Relaxed structures from a DFT study of interstitial H near the interface of amorphous Al2O3 on β-Ga2O3(-201)

They can include metastable forms and reference structures, such as a clean host or a free molecule. Learned potentials proposed many of the starting structures, and made any amorphous part.

A periodic cell (Al48Ga60HO162, charge +1), relaxed in HSE06:
271
Lattice="10.5862 0 0 0.3246 10.5813 0 0 0 25.3893" pbc="T T T"
Al 0.447 9.978 0.009
Ga 5.959 8.724 0.11
Ga 3.656 6.697 0.214
Ga 9.86 2.285 0.34
Ga 7.809 0.19 0.403
Ga 1.67 4.258 0.448
O 5.433 6.98 0.745
O 3.358 4.892 0.789
O 7.609 9.108 0.991
O 9.581 0.496 1.139
O 0.973 2.685 1.054
O 0.393 5.546 1.055
O 8.39 6.166 1.149
O 4.758 9.992 1.092
O 6.646 1.478 1.249
O 3.874 1.945 1.241
O 6.189 4.061 1.167
O 2.596 7.732 1.277
O 10.477 8.525 1.292
O 1.833 10.459 1.304
O 8.78 3.418 1.377
Ga 6.428 5.923 2.001
Ga 4.323 3.798 2.075
Ga 2.06 1.63 2.229
Ga 1.027 7.223 2.243
Ga 8.678 8.058 2.17
Ga 3.204 9.309 2.159
Ga 5.054 0.824 2.42
Ga 7.254 2.93 2.486
Ga 9.357 4.978 2.468
Ga 10.831 10.137 2.612
O 2.736 3.253 3.13
O 4.914 5.35 3.1
O 7.098 7.397 3.116
O 3.302 0.411 3.294
O 5.494 2.547 3.336
O 9.883 6.742 3.253
O 7.66 4.659 3.361
O 2.061 6.058 3.421
O 4.277 8.211 3.409
O 1.47 8.859 3.402
O 9.239 9.485 3.424
O 0.604 1.108 3.463
O 10.506 3.949 3.547
O 6.448 10.277 3.497
O 8.318 1.788 3.589
Ga 3.769 6.524 3.958
Ga 5.975 8.56 4.01
Ga 1.639 4.388 4.064
Ga 7.783 0.127 4.154
Ga 9.996 2.291 4.151
Ga 9.761 6.879 5.133
Ga 3.199 0.516 5.16
Ga 5.383 2.645 5.201
Ga 7.568 4.765 5.215
Ga 1.382 8.954 5.247
O 4.9 0.954 5.711
O 7.08 3.078 5.748
O 9.273 5.203 5.723
O 0.857 7.276 5.734
O 3.071 9.426 5.743
O 1.498 4.483 5.931
O 3.672 6.602 5.865
O 5.869 8.704 5.895
O 7.691 0.255 5.996
O 2.068 1.705 5.975
O 9.876 2.388 5.999
O 4.232 3.832 5.956
O 6.418 5.953 5.96
O 8.617 8.048 5.956
O 10.8 10.159 5.994
Ga 4.856 5.377 6.947
Ga 4.1 8.347 6.945
Ga 0.508 1.129 6.989
Ga 8.108 2.023 7.02
Ga 2.682 3.247 6.975
Ga 10.291 4.139 6.995
Ga 1.901 6.23 6.961
Ga 7.058 7.484 6.96
Ga 9.237 9.582 6.989
Ga 6.258 10.478 6.978
O 9.317 0.772 8.01
O 6.544 1.443 8.002
O 0.919 2.895 8.002
O 8.728 3.571 8.011
O 3.106 5.017 7.991
O 0.347 5.66 7.999
O 5.278 7.12 7.98
O 2.525 7.779 7.953
O 7.461 9.223 7.996
O 4.712 9.891 7.973
O 1.543 0.058 8.231
O 3.723 2.183 8.219
O 5.894 4.314 8.223
O 8.087 6.418 8.227
O 10.271 8.517 8.235
Ga 3.241 0.499 8.769
Ga 5.404 2.639 8.793
Ga 7.577 4.756 8.81
Ga 9.78 6.84 8.801
Ga 1.383 8.954 8.779
Ga 5.185 7.221 9.848
Ga 9.211 0.878 9.866
Ga 0.802 3.009 9.864
Ga 2.996 5.114 9.862
Ga 7.362 9.331 9.861
O 0.317 1.326 10.424
O 2.501 3.436 10.417
O 4.684 5.556 10.442
O 6.871 7.656 10.435
O 9.05 9.78 10.431
O 3.133 0.604 10.637
O 10.231 4.2 10.648
O 4.024 8.398 10.643
O 1.273 9.057 10.648
O 6.2 10.533 10.631
O 8.062 2.07 10.665
O 5.308 2.739 10.662
O 7.486 4.86 10.683
O 1.847 6.288 10.69
O 9.683 6.951 10.674
Ga 1.366 0.246 11.642
Ga 6.486 1.497 11.646
Ga 4.654 9.949 11.63
Ga 3.537 2.376 11.676
Ga 8.683 3.624 11.667
Ga 5.709 4.495 11.714
Ga 0.274 5.716 11.696
Ga 7.903 6.594 11.72
Ga 2.47 7.83 11.666
Ga 10.098 8.699 11.674
O 10.715 10.257 12.646
O 4.734 1.146 12.736
O 1.992 1.77 12.66
O 6.939 3.261 12.749
O 4.137 3.922 12.67
O 6.331 6.034 12.714
O 8.532 8.144 12.665
O 2.896 9.577 12.69
O 9.125 5.371 12.797
O 0.702 7.49 12.784
O 7.509 0.42 12.857
O 9.723 2.563 12.87
O 1.295 4.628 12.893
O 5.687 8.887 12.862
O 3.465 6.811 12.977
Ga 9.208 0.881 13.32
Ga 0.837 2.947 13.446
Ga 7.376 9.319 13.415
Ga 2.973 5.108 13.458
Ga 5.168 7.238 13.463
Al 4.668 1.187 14.537
Al 6.889 3.328 14.539
Al 2.852 9.672 14.454
Al 9.15 5.424 14.619
Al 0.585 7.578 14.585
O 6.307 1.709 15.036
O 4.501 10.116 14.982
O 8.536 3.807 15.139
O 0.198 5.924 15.139
O 1.356 0.157 15.222
O 9.087 0.918 15.177
O 5.666 4.469 15.214
O 2.176 8.195 15.176
O 0.72 2.792 15.276
O 2.876 4.971 15.266
O 8.022 6.621 15.32
O 5.359 7.344 15.317
O 9.989 8.71 15.319
O 7.304 9.462 15.277
O 3.512 2.221 15.438
Al 6.43 6.01 15.888
Al 10.607 10.291 16.029
Al 7.374 0.61 16.086
Al 4.043 3.834 16.12
Al 1.797 1.626 16.162
Al 5.595 9.014 16.178
Al 9.658 2.642 16.27
Al 8.484 8.25 16.386
Al 1.382 5.119 16.458
Al 2.337 8.301 16.98
O 5.735 0.079 17.165
O 0.071 1.204 17.168
O 7.954 2.146 17.164
O 10.499 4.118 17.204
O 6.776 8.073 17.348
O 3.943 9.06 17.261
O 8.817 10.145 17.291
O 2.648 4.152 17.45
O 6.898 5.251 17.398
O 1.561 6.734 17.354
O 0.872 9.256 17.45
O 2.701 1.107 17.67
O 5.084 3.53 17.683
O 9.316 7.178 17.671
Al 4.153 0.095 17.967
Al 6.949 3.435 18.097
Al 8.17 5.983 18.345
H 2.129 0.978 18.467
Al 0.341 7.467 18.583
Al 10.714 10.472 18.602
Al 7.638 0.642 18.735
Al 3.811 4.159 18.733
Al 10.198 4.178 18.923
O 8.446 4.298 18.965
Al 6.634 8.329 19.102
O 6.574 2.003 19.23
O 10.663 5.845 19.547
O 2.08 7.967 19.613
O 4.365 0.493 19.698
O 9.171 0.772 19.666
O 4.156 5.617 19.657
O 7.493 6.872 19.713
O 4.92 8.409 19.69
O 10.291 8.85 19.723
O 7.528 9.719 19.701
O 1.08 0.25 19.789
O 0.427 2.996 19.921
O 3.465 3.003 20.026
Al 3.598 7.236 20.089
Al 5.165 2.143 20.323
Al 1.922 3.161 20.838
Al 1.259 9.203 20.818
Al 4.416 9.759 20.806
Al 10.553 1.39 20.882
Al 8.98 9.657 20.896
O 5.779 3.788 20.999
Al 5.002 5.366 21.348
Al 0.307 5.886 21.291
Al 7.971 6.54 21.386
O 1.656 4.749 21.678
O 2.894 9.517 21.746
O 9.226 5.295 21.827
O 4.08 6.947 21.774
O 10.552 10.326 21.82
O 1.557 1.87 21.931
O 0.84 7.435 21.942
O 8.655 8.09 21.888
O 5.367 1.546 22.004
O 6.392 6.307 22.058
O 5.544 9.38 22.082
O 9.463 2.261 22.19
O 7.797 0.056 22.265
Al 6.143 0.142 22.751
Al 5.589 3.21 22.791
O 4.275 4.495 22.79
Al 5.472 7.706 22.819
Al 8.873 3.787 22.891
Al 9.242 0.713 23.198
Al 2.631 4.823 23.186
O 7.185 3.756 23.501
Al 3.1 9.472 23.552
Al 1.726 1.769 23.667
Al 0.962 7.439 23.69
Al 8.622 8.321 23.666
O 6.914 8.018 23.962
O 3.05 0.591 24.091
O 2.034 3.459 24.133
O 2.179 6.218 24.178
O 9.858 7.074 24.209
O 4.262 8.224 24.166
O 1.512 9.014 24.225
O 0.221 1.07 24.318
O 9.411 9.769 24.343
O 5.268 2.476 24.424
O 9.745 4.19 24.388
O 6.197 10.55 24.497
O 8.251 1.703 24.649
Al 4.488 1.022 25.15
Al 6.823 2.927 25.163
Al 9.585 5.695 25.286

A periodic cell (Al48Ga60HO162, charge +1), relaxed in HSE06:
271
Lattice="10.5862 0 0 0.3246 10.5813 0 0 0 25.3893" pbc="T T T"
Al 0.44 9.978 0.008
Ga 5.951 8.727 0.109
Ga 3.65 6.699 0.215
Ga 9.849 2.288 0.34
Ga 7.798 0.195 0.412
Ga 1.66 4.257 0.441
O 5.426 6.983 0.743
O 3.348 4.891 0.778
O 0.964 2.684 1.048
O 7.606 9.107 0.982
O 9.573 0.497 1.133
O 0.384 5.544 1.052
O 4.746 9.993 1.089
O 3.862 1.944 1.24
O 6.177 4.063 1.172
O 8.38 6.167 1.151
O 6.637 1.482 1.251
O 2.585 7.733 1.273
O 10.471 8.525 1.287
O 1.824 10.459 1.298
O 8.768 3.421 1.374
Ga 6.42 5.926 2.003
Ga 4.313 3.802 2.073
Ga 2.052 1.632 2.228
Ga 1.02 7.223 2.245
Ga 8.671 8.058 2.17
Ga 3.195 9.31 2.16
Ga 5.043 0.827 2.421
Ga 7.246 2.934 2.493
Ga 9.35 4.979 2.471
Ga 10.825 10.138 2.611
O 2.727 3.257 3.124
O 4.904 5.354 3.096
O 7.09 7.401 3.113
O 3.294 0.411 3.294
O 5.485 2.549 3.337
O 9.878 6.744 3.253
O 7.654 4.66 3.364
O 2.056 6.059 3.418
O 4.272 8.212 3.405
O 1.464 8.861 3.4
O 9.232 9.488 3.417
O 0.596 1.11 3.457
O 10.502 3.948 3.544
O 6.444 10.278 3.489
O 8.314 1.788 3.585
Ga 3.762 6.526 3.961
Ga 5.969 8.562 4.011
Ga 1.633 4.39 4.065
Ga 7.776 0.129 4.155
Ga 9.991 2.291 4.153
Ga 9.762 6.878 5.137
Ga 3.198 0.517 5.163
Ga 5.382 2.645 5.204
Ga 7.568 4.765 5.221
Ga 1.382 8.955 5.248
O 4.902 0.952 5.707
O 7.082 3.076 5.745
O 9.276 5.201 5.721
O 0.86 7.275 5.731
O 3.072 9.424 5.739
O 1.498 4.484 5.931
O 3.672 6.604 5.865
O 5.869 8.706 5.893
O 7.691 0.255 5.995
O 2.067 1.707 5.972
O 9.876 2.388 6
O 4.231 3.835 5.954
O 6.418 5.955 5.958
O 8.618 8.049 5.954
O 10.799 10.161 5.991
Ga 4.858 5.379 6.949
Ga 4.101 8.349 6.947
Ga 0.509 1.13 6.991
Ga 8.109 2.024 7.022
Ga 2.683 3.248 6.977
Ga 10.293 4.14 6.999
Ga 1.902 6.231 6.964
Ga 7.06 7.485 6.962
Ga 9.239 9.582 6.99
Ga 6.26 10.479 6.98
O 9.32 0.771 8.01
O 6.546 1.444 7.999
O 0.922 2.896 8.003
O 8.729 3.572 8.009
O 3.109 5.018 7.991
O 0.349 5.662 7.998
O 5.282 7.122 7.979
O 2.526 7.78 7.952
O 7.464 9.223 7.995
O 4.714 9.892 7.969
O 1.547 0.056 8.226
O 3.728 2.182 8.213
O 5.9 4.314 8.218
O 8.092 6.417 8.225
O 10.276 8.515 8.232
Ga 3.244 0.5 8.77
Ga 5.407 2.641 8.792
Ga 7.581 4.756 8.815
Ga 9.783 6.841 8.807
Ga 1.387 8.955 8.782
Ga 5.195 7.222 9.85
Ga 9.22 0.876 9.868
Ga 0.811 3.008 9.87
Ga 3.006 5.114 9.865
Ga 7.371 9.33 9.863
O 0.328 1.322 10.42
O 2.513 3.433 10.412
O 4.697 5.556 10.436
O 6.883 7.654 10.432
O 9.061 9.776 10.427
O 3.141 0.604 10.635
O 10.24 4.2 10.65
O 4.034 8.4 10.642
O 1.283 9.056 10.649
O 6.209 10.534 10.623
O 8.077 2.068 10.67
O 5.32 2.741 10.658
O 7.497 4.859 10.686
O 1.856 6.286 10.693
O 9.691 6.95 10.678
Ga 1.375 0.247 11.646
Ga 6.494 1.496 11.643
Ga 4.665 9.953 11.63
Ga 3.546 2.378 11.677
Ga 8.698 3.623 11.677
Ga 5.722 4.497 11.715
Ga 0.287 5.709 11.704
Ga 7.913 6.595 11.724
Ga 2.481 7.831 11.667
Ga 10.106 8.697 11.678
O 10.722 10.257 12.646
O 4.749 1.147 12.725
O 2.002 1.77 12.654
O 4.147 3.929 12.659
O 6.34 6.038 12.711
O 8.54 8.146 12.67
O 2.912 9.58 12.691
O 6.953 3.261 12.75
O 9.136 5.369 12.801
O 0.713 7.487 12.784
O 7.516 0.416 12.851
O 9.745 2.562 12.881
O 1.306 4.616 12.902
O 5.699 8.891 12.863
O 3.477 6.811 12.971
Ga 9.213 0.884 13.315
Ga 7.386 9.321 13.429
Ga 0.861 2.934 13.481
Ga 2.984 5.107 13.458
Ga 5.177 7.243 13.463
Al 4.683 1.203 14.528
Al 6.905 3.325 14.542
Al 2.877 9.688 14.457
Al 9.165 5.417 14.625
Al 0.603 7.578 14.584
O 6.326 1.705 15.032
O 4.527 10.132 14.991
O 8.553 3.799 15.144
O 0.211 5.927 15.141
O 1.372 0.17 15.209
O 9.085 0.899 15.173
O 5.684 4.474 15.204
O 2.191 8.207 15.168
O 0.748 2.777 15.309
O 2.893 5 15.266
O 8.036 6.619 15.319
O 5.375 7.353 15.314
O 10.003 8.712 15.313
O 7.326 9.466 15.296
O 3.537 2.268 15.369
Al 6.437 6.013 15.878
Al 10.654 10.297 15.983
Al 7.386 0.614 16.093
Al 4.051 3.841 16.107
Al 1.855 1.608 16.222
Al 5.599 9.019 16.202
Al 9.68 2.629 16.279
Al 8.495 8.241 16.377
Al 1.396 5.12 16.453
Al 2.357 8.314 16.969
O 5.776 0.084 17.218
O 10.61 1.18 17.164
O 7.941 2.139 17.172
O 10.498 4.126 17.204
O 6.788 8.065 17.349
O 3.972 9.046 17.264
O 8.843 10.133 17.345
O 2.647 4.16 17.441
O 6.896 5.255 17.392
O 1.582 6.74 17.351
O 0.867 9.235 17.45
O 2.716 1.098 17.642
O 5.084 3.539 17.676
O 9.322 7.175 17.666
Al 4.11 0.162 17.94
Al 6.938 3.439 18.093
Al 8.16 5.993 18.338
Al 10.559 10.441 18.52
Al 0.352 7.475 18.554
Al 7.555 0.637 18.73
Al 3.799 4.14 18.724
Al 10.183 4.195 18.912
O 8.435 4.309 18.967
H 1.751 0.645 19.128
Al 6.613 8.326 19.095
O 6.549 2.022 19.244
O 10.658 5.856 19.544
O 2.059 7.953 19.638
O 1.029 0.283 19.702
O 4.357 0.486 19.713
O 9.121 0.768 19.679
O 4.142 5.6 19.661
O 7.486 6.878 19.708
O 4.909 8.383 19.702
O 10.284 8.863 19.719
O 7.495 9.715 19.717
O 0.388 3.007 19.928
O 3.447 3.008 20.042
Al 3.588 7.217 20.084
Al 5.138 2.135 20.334
Al 1.897 3.173 20.831
Al 4.405 9.741 20.795
Al 10.465 1.444 20.882
Al 1.208 9.091 20.877
Al 8.951 9.672 20.887
O 5.764 3.783 21.018
Al 4.985 5.358 21.35
Al 0.285 5.889 21.286
Al 7.953 6.548 21.379
O 1.633 4.758 21.679
O 2.86 9.518 21.727
O 9.207 5.304 21.829
O 4.053 6.938 21.778
O 10.558 10.343 21.776
O 1.515 1.866 21.905
O 0.812 7.452 21.948
O 8.647 8.096 21.884
O 5.355 1.546 22.018
O 6.374 6.311 22.052
O 5.51 9.379 22.095
O 9.419 2.269 22.196
O 7.786 0.053 22.272
Al 6.125 0.138 22.753
Al 5.573 3.211 22.799
O 4.26 4.498 22.801
Al 5.451 7.7 22.819
Al 8.845 3.802 22.899
Al 9.223 0.715 23.21
Al 2.615 4.824 23.184
O 7.166 3.765 23.517
Al 3.09 9.471 23.538
Al 1.708 1.766 23.645
Al 0.942 7.439 23.707
Al 8.607 8.322 23.663
O 6.898 8.019 23.957
O 3.036 0.592 24.074
O 2.016 3.453 24.119
O 2.152 6.214 24.176
O 9.84 7.072 24.208
O 4.24 8.217 24.165
O 1.501 9.017 24.215
O 0.206 1.071 24.306
O 9.411 9.765 24.332
O 5.253 2.475 24.432
O 9.732 4.192 24.387
O 6.183 10.549 24.499
O 8.238 1.699 24.648
Al 4.47 1.02 25.148
Al 6.806 2.928 25.173
Al 9.572 5.693 25.29

A periodic cell (Al48Ga60HO162, net moment 1 μB), relaxed in HSE06:
271
Lattice="10.5862 0 0 0.3246 10.5813 0 0 0 25.3893" pbc="T T T"
Al 0.464 9.94 0.027
Ga 5.969 8.685 0.114
Ga 3.671 6.658 0.219
Ga 9.874 2.257 0.349
Ga 7.836 0.146 0.425
Ga 1.685 4.232 0.447
O 3.372 4.855 0.821
O 5.444 6.944 0.771
O 7.605 9.078 1.026
O 0.981 2.669 1.085
O 0.397 5.514 1.071
O 4.761 9.951 1.106
O 9.596 0.467 1.174
O 3.881 1.906 1.242
O 6.204 4.014 1.163
O 8.391 6.132 1.169
O 6.651 1.432 1.265
O 2.611 7.69 1.295
O 10.488 8.492 1.319
O 1.846 10.426 1.322
O 8.815 3.383 1.42
Ga 6.45 5.888 2.013
Ga 4.338 3.761 2.084
Ga 2.073 1.6 2.233
Ga 8.688 8.027 2.183
Ga 3.215 9.276 2.165
Ga 1.037 7.189 2.252
Ga 5.066 0.792 2.416
Ga 7.268 2.899 2.482
Ga 9.377 4.945 2.481
Ga 10.842 10.108 2.628
O 4.934 5.315 3.116
O 7.113 7.365 3.142
O 2.758 3.213 3.156
O 3.315 0.385 3.301
O 5.503 2.524 3.337
O 9.893 6.714 3.265
O 7.665 4.636 3.364
O 2.073 6.029 3.433
O 4.287 8.185 3.421
O 1.482 8.831 3.415
O 9.251 9.454 3.446
O 0.62 1.078 3.482
O 6.454 10.254 3.51
O 8.323 1.765 3.603
O 10.521 3.928 3.574
Ga 3.783 6.495 3.957
Ga 5.986 8.535 4.014
Ga 1.657 4.356 4.071
Ga 7.791 0.102 4.158
Ga 10.006 2.264 4.151
Ga 9.763 6.874 5.138
Ga 3.201 0.513 5.159
Ga 5.385 2.64 5.197
Ga 7.567 4.761 5.213
Ga 1.387 8.947 5.255
O 4.901 0.952 5.716
O 9.272 5.2 5.728
O 0.858 7.271 5.741
O 3.074 9.424 5.749
O 7.08 3.075 5.752
O 1.504 4.478 5.936
O 3.677 6.596 5.866
O 5.872 8.699 5.898
O 7.694 0.25 5.999
O 2.073 1.704 5.977
O 9.879 2.382 6
O 4.236 3.83 5.954
O 6.421 5.951 5.96
O 8.62 8.045 5.959
O 10.803 10.156 5.996
Ga 4.859 5.376 6.948
Ga 4.106 8.345 6.942
Ga 0.51 1.129 6.991
Ga 8.112 2.022 7.017
Ga 2.687 3.245 6.978
Ga 10.295 4.137 6.99
Ga 1.907 6.226 6.959
Ga 7.06 7.484 6.962
Ga 9.239 9.582 6.991
Ga 6.262 10.478 6.976
O 2.529 7.779 7.95
O 9.32 0.775 8.008
O 6.548 1.444 8
O 0.923 2.898 7.998
O 8.732 3.572 8.008
O 3.111 5.021 7.991
O 0.351 5.658 7.999
O 5.282 7.122 7.979
O 7.463 9.226 7.994
O 4.718 9.89 7.972
O 1.549 0.058 8.223
O 3.73 2.184 8.214
O 5.899 4.315 8.218
O 8.092 6.419 8.221
O 10.278 8.517 8.225
Ga 3.246 0.501 8.765
Ga 5.409 2.641 8.792
Ga 7.582 4.758 8.806
Ga 9.784 6.844 8.795
Ga 1.389 8.956 8.775
Ga 5.182 7.245 9.847
Ga 9.207 0.9 9.866
Ga 0.801 3.034 9.859
Ga 2.992 5.143 9.862
Ga 7.359 9.354 9.858
O 0.318 1.348 10.406
O 2.501 3.461 10.403
O 4.683 5.578 10.431
O 6.872 7.676 10.421
O 9.049 9.799 10.414
O 3.133 0.626 10.626
O 8.052 2.099 10.641
O 10.229 4.226 10.638
O 4.019 8.428 10.625
O 1.268 9.079 10.634
O 6.2 10.56 10.618
O 5.307 2.76 10.656
O 7.484 4.882 10.673
O 1.841 6.327 10.673
O 9.68 6.979 10.661
Ga 1.362 0.272 11.63
Ga 6.491 1.518 11.647
Ga 4.651 9.976 11.626
Ga 3.542 2.403 11.664
Ga 8.677 3.647 11.659
Ga 5.709 4.522 11.71
Ga 0.267 5.756 11.686
Ga 7.899 6.624 11.711
Ga 2.465 7.866 11.664
Ga 10.093 8.728 11.666
O 1.989 1.807 12.632
O 10.709 10.285 12.621
O 4.739 1.165 12.714
O 6.938 3.291 12.737
O 4.133 3.955 12.656
O 6.328 6.064 12.697
O 8.53 8.173 12.657
O 2.88 9.605 12.67
O 7.527 0.442 12.842
O 9.722 2.575 12.839
O 9.126 5.411 12.772
O 0.688 7.532 12.787
O 5.69 8.908 12.837
O 1.304 4.673 12.859
O 3.471 6.842 12.952
Ga 9.224 0.897 13.352
Ga 0.829 2.995 13.395
Ga 7.373 9.348 13.416
Ga 2.974 5.146 13.452
Ga 5.168 7.268 13.464
Al 2.796 9.726 14.439
Al 4.676 1.197 14.518
Al 6.899 3.369 14.534
Al 9.146 5.488 14.594
Al 0.562 7.639 14.6
O 4.454 10.142 14.938
O 6.303 1.75 14.998
O 1.302 0.239 15.149
O 8.555 3.868 15.073
O 0.194 5.97 15.114
O 9.093 0.977 15.188
O 0.748 2.908 15.225
O 5.68 4.518 15.207
O 2.163 8.232 15.161
O 2.892 5.038 15.258
O 8.024 6.67 15.313
O 5.351 7.366 15.308
O 7.272 9.485 15.257
O 3.536 2.295 15.356
O 9.989 8.752 15.401
Al 6.446 6.061 15.912
Al 1.865 1.706 16.013
Al 7.311 0.67 16.118
Al 4.079 3.885 16.093
Al 9.648 2.724 16.214
Al 5.569 9.046 16.165
Al 10.503 10.352 16.174
Al 1.365 5.145 16.432
Al 8.459 8.294 16.427
Al 2.341 8.302 16.964
O 5.642 0.119 17.055
O 0.113 1.364 17.125
O 7.974 2.257 17.061
O 10.489 4.168 17.191
O 8.722 10.205 17.238
O 1.505 6.771 17.348
O 6.755 8.079 17.339
O 3.95 9.036 17.253
O 2.664 4.148 17.396
O 6.932 5.248 17.388
O 2.606 1.018 17.547
O 1.037 9.443 17.457
O 5.091 3.523 17.67
O 9.307 7.195 17.705
Al 4.095 0.126 17.915
Al 6.969 3.403 18.081
Al 1.079 0.415 18.286
Al 8.202 5.947 18.362
Al 3.798 4.116 18.732
Al 0.321 7.431 18.684
Al 7.792 0.535 18.823
Al 10.201 4.098 18.919
O 8.454 4.255 18.974
Al 6.629 8.27 19.112
O 6.622 1.912 19.162
H 1.934 4.902 19.306
O 10.652 5.759 19.572
O 2.107 7.89 19.628
O 4.368 0.436 19.662
O 4.226 5.567 19.653
O 7.477 6.804 19.723
O 4.925 8.343 19.709
O 7.547 9.629 19.707
O 9.134 0.681 19.901
O 0.434 2.866 19.868
O 10.306 8.586 19.923
O 1.16 0.168 19.956
O 3.494 2.929 20.01
Al 3.621 7.17 20.112
Al 5.216 2.062 20.282
Al 1.927 3.091 20.803
Al 1.232 9.099 20.848
Al 4.411 9.71 20.794
Al 10.524 1.274 20.908
Al 9.059 9.604 20.868
O 5.815 3.709 20.985
Al 5.035 5.29 21.345
Al 0.301 5.824 21.326
Al 7.979 6.492 21.397
O 1.63 4.659 21.702
O 4.091 6.855 21.797
O 2.913 9.422 21.766
O 1.565 1.841 21.946
O 9.223 5.232 21.85
O 8.649 8.023 21.92
O 10.6 10.238 21.922
O 5.404 1.464 21.977
O 0.897 7.323 22.01
O 6.405 6.236 22.083
O 5.537 9.314 22.083
O 9.484 2.202 22.249
O 8.143 10.527 22.335
Al 6.157 0.059 22.752
Al 5.6 3.125 22.766
O 4.278 4.401 22.764
Al 5.479 7.642 22.823
Al 8.879 3.726 22.911
Al 9.262 0.639 23.218
Al 2.64 4.754 23.179
O 7.183 3.688 23.502
Al 3.103 9.408 23.555
Al 1.729 1.721 23.668
Al 0.977 7.37 23.741
Al 8.625 8.298 23.666
O 6.916 7.971 23.983
O 3.045 0.531 24.098
O 2.053 3.404 24.158
O 2.196 6.134 24.219
O 9.862 7.04 24.243
O 4.265 8.156 24.184
O 1.529 8.949 24.268
O 0.236 1.026 24.36
O 5.263 2.41 24.412
O 9.738 4.145 24.419
O 9.419 9.723 24.407
O 6.183 10.493 24.503
O 8.257 1.665 24.687
Al 4.479 0.965 25.146
Al 6.811 2.866 25.152
Al 9.581 5.658 25.302
